Relaxed structures: AuSn with Ag on 5 of 10 Au sites and Bi on 2 of 10 Sn sites

The cell and atoms relaxed within their starting symmetry. The learned potential PET-MAD chose the sites of any additives.

The crystal (Ag5Au5Bi2Sn8), relaxed in r2SCAN:
{"group": "P-1", "cell": {"a": 7.157, "b": 7.642, "c": 9.486, "alpha": 113.67, "beta": 92.18, "gamma": 90.0}, "sites": [["Ag", "1c", 0, 0.5, 0], ["Ag", "2i", 0.1884, 0.0979, 0.1877], ["Ag", "2i", 0.3909, 0.6769, 0.3909], ["Au", "1d", 0.5, 0, 0], ["Au", "2i", 0.1038, 0.7936, 0.6034], ["Au", "2i", 0.3053, 0.4099, 0.807], ["Bi", "2i", 0.2457, 0.0883, 0.5052], ["Sn", "2i", 0.0297, 0.4877, 0.308], ["Sn", "2i", 0.1691, 0.1149, 0.8869], ["Sn", "2i", 0.3616, 0.716, 0.0934], ["Sn", "2i", 0.4415, 0.6943, 0.7106]]}
